Relaxed structures from a DFT study of interstitial H near the interface of SiO2 on Si(110)

They can include metastable forms and reference structures, such as a clean host or a free molecule. Learned potentials proposed many of the starting structures, and made any amorphous part.

A periodic cell (H13O146Si304, charge -1), relaxed in HSE06:
463
Lattice="10.8886 11.5491 0 -10.8886 11.5491 0 -0.1241 0.8352 31.0585" pbc="T T T"
Si 1.528 4.094 0.545
Si 1.529 15.645 0.548
Si -9.377 11.863 0.642
Si 1.512 11.862 0.645
Si 2.871 6.046 0.693
Si -2.928 6.086 0.658
Si 1.444 7.899 0.692
Si -8.157 9.867 0.737
Si 2.732 9.866 0.739
Si -2.957 13.715 0.658
Si 7.931 13.715 0.658
Si -2.928 17.636 0.658
Si 2.871 17.597 0.694
Si 1.443 19.449 0.692
Si -2.826 9.931 0.82
Si 8.062 9.933 0.819
Si -7.975 13.749 0.788
Si 2.912 13.749 0.793
Si -4.203 8.037 0.874
Si 6.686 8.038 0.874
Si -4.262 11.767 0.856
Si 6.626 11.768 0.858
Si -4.211 15.687 0.873
Si 6.677 15.687 0.874
Si 0.031 4.12 2.442
Si 0.031 15.669 2.445
Si 0.014 0.298 2.509
Si -1.38 2.203 2.455
Si -1.368 6.043 2.463
Si 0.014 11.847 2.512
Si -1.38 13.752 2.456
Si -1.368 17.592 2.465
Si -0.004 7.96 2.564
Si -1.345 9.909 2.628
Si -0.004 19.509 2.564
Si -1.345 21.459 2.627
Si 4.073 6.04 2.712
Si -6.891 9.883 2.719
Si 3.998 9.883 2.722
Si 4.073 17.591 2.713
Si -5.505 7.994 2.792
Si 5.384 7.993 2.792
Si -5.541 11.8 2.784
Si 5.346 11.8 2.786
Si -6.828 13.759 2.803
Si 4.059 13.759 2.809
Si -5.483 15.673 2.803
Si 5.404 15.673 2.804
Si 1.288 4.129 4.48
Si -2.698 6.044 4.468
Si 1.299 7.965 4.542
Si -9.594 11.832 4.517
Si 1.295 11.831 4.52
Si -2.701 13.747 4.464
Si 8.187 13.747 4.463
Si 1.288 15.679 4.482
Si -2.697 17.593 4.471
Si 1.299 19.515 4.542
Si 2.654 6.045 4.566
Si -4.056 7.972 4.61
Si 6.832 7.971 4.611
Si -8.253 9.898 4.597
Si -2.703 9.901 4.565
Si 2.636 9.897 4.599
Si 8.184 9.9 4.562
Si -4.065 11.82 4.588
Si 6.823 11.821 4.589
Si -8.253 13.757 4.62
Si 2.635 13.757 4.629
Si -4.048 15.673 4.614
Si 6.84 15.673 4.613
Si 2.654 17.595 4.567
Si -1.387 2.197 6.426
Si -0.038 4.128 6.429
Si -1.391 6.052 6.434
Si -1.388 13.746 6.428
Si -0.039 15.677 6.431
Si -1.39 17.601 6.439
Si -0.034 0.275 6.461
Si 4.059 6.044 6.465
Si -5.462 7.972 6.498
Si -0.033 7.969 6.479
Si 5.426 7.97 6.499
Si -6.831 9.9 6.479
Si -1.38 9.897 6.5
Si 4.059 9.899 6.481
Si -5.463 11.827 6.482
Si -0.034 11.825 6.464
Si 5.425 11.827 6.486
Si -6.829 13.754 6.486
Si 4.059 13.754 6.499
Si -5.456 15.674 6.497
Si 5.432 15.674 6.497
Si 4.06 17.595 6.465
Si -0.033 19.518 6.479
Si -1.381 21.447 6.495
Si 1.338 4.125 8.353
Si 2.705 6.047 8.388
Si -2.759 6.053 8.36
Si -4.119 7.976 8.425
Si 1.348 7.972 8.391
Si 6.769 7.973 8.426
Si -8.181 9.899 8.409
Si -2.757 9.898 8.408
Si 2.708 9.898 8.411
Si 8.13 9.896 8.401
Si -9.543 11.825 8.378
Si -4.116 11.824 8.404
Si 1.346 11.823 8.382
Si 6.774 11.824 8.406
Si -2.755 13.749 8.357
Si 8.135 13.748 8.355
Si -8.185 13.751 8.393
Si 2.701 13.751 8.41
Si -4.113 15.675 8.417
Si 1.34 15.676 8.355
Si 6.777 15.674 8.414
Si -2.757 17.601 8.367
Si 2.707 17.597 8.388
Si 1.348 19.522 8.39
Si -1.382 2.198 10.269
Si -0.028 4.13 10.275
Si -1.386 6.056 10.272
Si 4.056 6.05 10.318
Si -0.016 7.975 10.315
Si -6.834 9.899 10.343
Si -1.379 9.896 10.319
Si 4.058 9.897 10.344
Si -10.911 11.819 10.299
Si -5.476 11.824 10.319
Si -0.024 11.821 10.302
Si 5.415 11.822 10.326
Si -6.837 13.749 10.309
Si -1.383 13.748 10.273
Si 4.054 13.748 10.33
Si -5.475 15.673 10.331
Si -0.028 15.679 10.275
Si 5.416 15.674 10.329
Si -1.387 17.605 10.286
Si 4.061 17.601 10.315
Si -0.017 19.523 10.313
Si -1.379 21.444 10.305
Si -5.47 7.979 10.353
Si 5.418 7.973 10.355
Si 1.325 4.128 12.202
Si -2.74 6.058 12.198
Si 2.692 6.051 12.231
Si -2.732 9.903 12.246
Si 8.162 9.893 12.232
Si -9.561 11.82 12.231
Si -4.102 11.815 12.225
Si 1.325 11.813 12.238
Si 6.797 11.81 12.226
Si -8.21 13.748 12.203
Si -2.751 13.747 12.189
Si 2.673 13.747 12.231
Si 8.147 13.744 12.192
Si -4.106 15.675 12.241
Si 1.327 15.684 12.203
Si 6.795 15.676 12.229
Si -2.746 17.6 12.213
Si 2.695 17.605 12.226
Si -4.098 7.987 12.274
Si 1.33 7.978 12.256
Si 6.788 7.983 12.276
Si -8.196 9.902 12.271
Si 2.695 9.899 12.27
Si 1.33 19.525 12.254
Si -1.352 2.192 14.081
Si -0.008 4.122 14.14
Si -1.379 6.054 14.109
Si 4.087 6.056 14.128
Si 5.425 11.817 14.135
Si -5.489 11.854 14.116
Si -6.879 13.736 14.114
Si -1.377 13.743 14.092
Si 4.08 13.73 14.108
Si -5.497 15.636 14.137
Si -0.034 15.674 14.121
Si 5.414 15.665 14.135
Si -1.409 17.602 14.147
Si 4.092 17.624 14.122
Si -5.47 8.006 14.202
Si -0.033 7.983 14.187
Si 5.414 7.986 14.205
Si -6.841 9.919 14.211
Si -1.411 9.898 14.201
Si 4.042 9.901 14.214
Si -0.034 11.817 14.164
Si -0.031 19.518 14.186
Si -1.379 21.448 14.162
Si -0.002 23.369 14.177
Si 1.531 4.013 15.928
Si 1.485 15.652 15.923
Si 2.701 6.03 16.008
Si -2.814 6.06 15.966
Si 8.077 9.897 16.034
Si -4.16 11.884 16.047
Si 6.793 11.851 16.04
Si -2.703 13.75 16.013
Si 2.786 13.709 16.046
Si 8.22 13.747 16.005
Si 6.8 15.642 16.026
Si -2.852 17.57 16.02
Si 2.724 17.624 16.014
Si 1.317 7.947 16.128
Si -8.222 9.937 16.148
Si -2.846 9.934 16.093
Si -9.486 11.941 16.074
Si 1.328 11.853 16.093
Si -4.164 15.608 16.073
Si 1.328 19.541 16.121
Si -4.187 7.991 16.19
Si 6.7 7.981 16.19
Si 2.663 9.895 16.157
Si -7.92 13.721 16.189
Si 0.208 4.183 17.803
Si -1.361 5.922 17.762
Si 0.193 15.743 17.81
Si -1.33 17.518 17.777
Si -1.232 2.332 17.894
Si 4.014 5.953 17.942
Si -1.265 13.902 17.896
Si 4.045 17.526 17.949
Si -1.449 21.539 17.916
Si -0.186 7.944 17.966
Si -1.434 9.946 17.963
Si -5.416 11.797 18.041
Si -0.052 11.838 18.024
Si 5.461 11.782 17.98
Si 4.142 13.729 17.984
Si 5.478 15.657 17.976
Si -0.178 19.545 17.955
Si -0.01 23.386 17.981
Si 5.262 7.919 18.145
Si -5.622 7.951 18.15
Si -6.915 9.997 18.137
Si 3.981 9.968 18.143
Si -5.423 15.656 18.09
Si -6.463 13.71 18.864
O -2.263 5.5 19.088
H -7.926 13.7 19.112
O 8.619 14.302 19.111
O -2.3 14.383 19.091
O -4.28 11.467 19.191
H 3.237 13.744 19.17
O -2.072 17.128 19.203
O 0.985 4.34 19.27
O 3.081 5.936 19.298
O 8.572 10.123 19.321
O 6.426 11.681 19.311
O 1.005 15.883 19.255
O 3.125 17.443 19.308
O -10.047 11.612 19.378
O 0.855 11.628 19.385
O 6.4 15.679 19.351
O -4.387 15.972 19.351
O -2.154 10.009 19.456
O -7.784 10.283 19.526
O 3.119 10.302 19.525
O -4.816 7.676 19.586
O 6.069 7.668 19.581
Si -2.905 4.133 19.671
Si -2.835 15.79 19.703
Si 1.894 5.32 20.186
Si 7.451 10.841 20.227
H -5.876 13.684 20.248
Si 1.904 16.868 20.178
Si 0.284 19.473 20.247
Si 0.284 7.91 20.26
Si -9.144 10.668 20.33
Si 1.752 10.665 20.331
Si -3.34 10.752 20.259
O 1.052 9.265 20.715
O 1.055 18.123 20.733
O 1.036 20.824 20.736
O 1.04 6.561 20.771
H -1.034 7.918 20.916
H -1.041 19.469 20.892
Si -4.762 8.158 21.119
Si 6.123 8.177 21.104
O -4.128 9.641 21.128
O 6.707 9.682 21.075
O -2.587 4.128 21.232
O -2.794 11.875 21.29
O 8.082 11.887 21.286
O -2.533 15.671 21.262
O 2.488 4.503 21.439
O 2.464 16.053 21.447
O 1.925 11.449 21.727
O -8.96 11.462 21.719
O -6.242 8.237 21.787
O 4.651 8.233 21.791
O -3.924 7.161 22.105
O -3.898 18.75 22.087
O 3.055 13.641 22.35
O 4.921 15.504 22.334
O -7.833 13.649 22.384
O -5.954 15.514 22.353
Si -7.55 15.231 22.508
Si 3.325 15.225 22.501
Si -2.172 4.584 22.699
Si -2.147 16.147 22.729
O -1.707 6.14 22.802
Si -3.19 12.37 22.774
Si 7.683 12.368 22.774
O -4.284 13.548 22.784
O 6.587 13.546 22.77
O -1.696 17.708 22.815
Si -8.839 12.516 22.932
Si 2.056 12.514 22.929
O -0.949 3.696 23.237
Si -2.797 7.24 23.284
O -0.921 15.27 23.28
Si -2.788 18.812 23.282
O 0.672 1.661 23.425
Si -6.433 8.341 23.389
Si 4.46 8.338 23.393
O -2.471 8.831 23.448
O 0.688 13.22 23.432
Si -4.812 14.953 23.364
Si 6.062 14.95 23.352
O 6.998 11.146 23.544
O -2.467 20.403 23.451
O -3.544 4.366 23.553
O -3.861 11.147 23.556
O -1.87 12.826 23.56
O 8.998 12.811 23.572
O -3.529 15.921 23.566
O -7.669 9.288 23.759
O 3.228 9.29 23.763
Si -0.707 2.272 23.966
O 2.933 4.06 24.042
O 4.109 6.872 24
O -5.06 8.911 24.043
O 5.835 8.903 24.049
Si -0.691 13.829 23.978
O 2.921 15.588 24.037
O 4.107 18.422 23.995
Si -3.65 9.697 24.185
Si 7.235 9.707 24.189
O -8.232 11.769 24.24
O 2.674 11.775 24.236
H 0.414 20.7 24.546
H 0.413 9.173 24.558
O 0.806 10.042 24.63
O 0.797 21.572 24.636
O -3.056 6.823 24.849
Si -8.498 10.257 24.752
Si 2.4 10.264 24.752
O -5.547 14.819 24.813
O 5.33 14.815 24.801
O -3.054 18.388 24.846
Si -6.994 15.346 25.325
Si 3.886 15.339 25.321
Si 3.604 6.694 25.53
Si 3.602 18.244 25.526
O -0.786 2.524 25.574
O 2.002 6.951 25.643
O -0.779 14.065 25.588
O 2.001 18.506 25.641
O -3.275 9.921 25.741
O 7.614 9.944 25.74
O -0.599 7.14 25.937
O -0.599 18.688 25.936
O -1.822 4.871 26.145
O 4.003 5.228 26.082
Si -2.079 6.464 26.09
O -1.824 16.421 26.14
O 3.994 16.774 26.071
Si -2.08 18.016 26.087
O -7.997 10.023 26.281
O 2.894 10.031 26.283
H -4.203 12.249 26.267
H 6.669 12.263 26.277
O -7.629 14.233 26.294
O 3.258 14.23 26.296
O -6.523 7.829 26.371
O 4.362 7.834 26.373
Si 0.811 7.028 26.729
Si 0.811 18.58 26.729
Si -1.421 3.429 26.753
Si -4.096 10.88 26.769
Si 6.787 10.893 26.773
Si -1.421 14.982 26.756
O -5.553 10.253 26.966
O 5.338 10.253 26.972
Si -6.799 9.266 27.061
Si 4.088 9.269 27.064
O -2.755 7.029 27.442
O -2.746 14.348 27.447
O 8.142 14.345 27.445
O -2.756 18.578 27.44
O -9.491 12.842 27.601
O 1.394 12.844 27.604
O 0.895 5.755 27.69
O 1.018 8.296 27.693
Si -8.221 13.826 27.726
Si 2.665 13.826 27.73
O 0.902 17.308 27.689
O 1.014 19.848 27.694
O -0.39 3.58 27.993
O -0.393 15.138 27.998
O -3.378 10.871 28.214
O 7.51 10.883 28.217
O -0.998 12.017 28.381
O 9.892 12.021 28.378
O 2.193 3.623 28.495
O -1.184 9.421 28.528
O 2.192 15.173 28.496
O -1.188 20.974 28.53
Si 0.813 4.452 28.612
O -7.015 8.892 28.624
O 3.872 8.894 28.627
O -7.118 13.043 28.616
O 3.768 13.044 28.621
Si 0.814 16.007 28.614
O -3.501 4.953 28.736
O -3.502 16.504 28.738
Si -3.472 6.549 28.8
Si -10.32 12.11 28.773
Si 0.566 12.108 28.776
Si -3.424 14.909 28.806
Si 7.464 14.907 28.805
Si -3.472 18.1 28.8
O -4.981 7.131 28.879
Si 0.377 9.172 28.87
O 1.135 10.601 28.938
Si -1.943 10.801 28.898
Si 8.946 10.808 28.898
O -4.944 14.398 28.891
O 5.943 14.398 28.892
O -4.981 18.683 28.878
Si 0.374 20.723 28.871
O 1.134 22.151 28.938
Si -6.128 7.99 29.64
Si 4.76 7.991 29.64
Si -6.077 13.61 29.71
Si 4.81 13.611 29.714
O -2.602 6.986 30.108
O -2.577 14.475 30.128
O 8.311 14.473 30.128
O -2.602 18.537 30.107
O 0.579 4.848 30.161
O -10.188 12.863 30.2
O 0.698 12.86 30.203
O 0.582 16.402 30.163
O 0.5 8.502 30.33
O 0.497 20.053 30.331
O 3.757 7.003 30.441
O 3.756 18.553 30.441
O -2.061 10.881 30.499
O 8.827 10.889 30.5
O -5.362 12.447 30.572
O 5.525 12.448 30.575
O -5.372 8.985 30.659
O 5.516 8.985 30.66
H -7.34 10.704 30.654
H 3.549 10.706 30.656
O -6.892 14.577 30.714
O 3.997 14.578 30.72
H -5.296 16.574 30.802
H 5.592 16.575 30.802
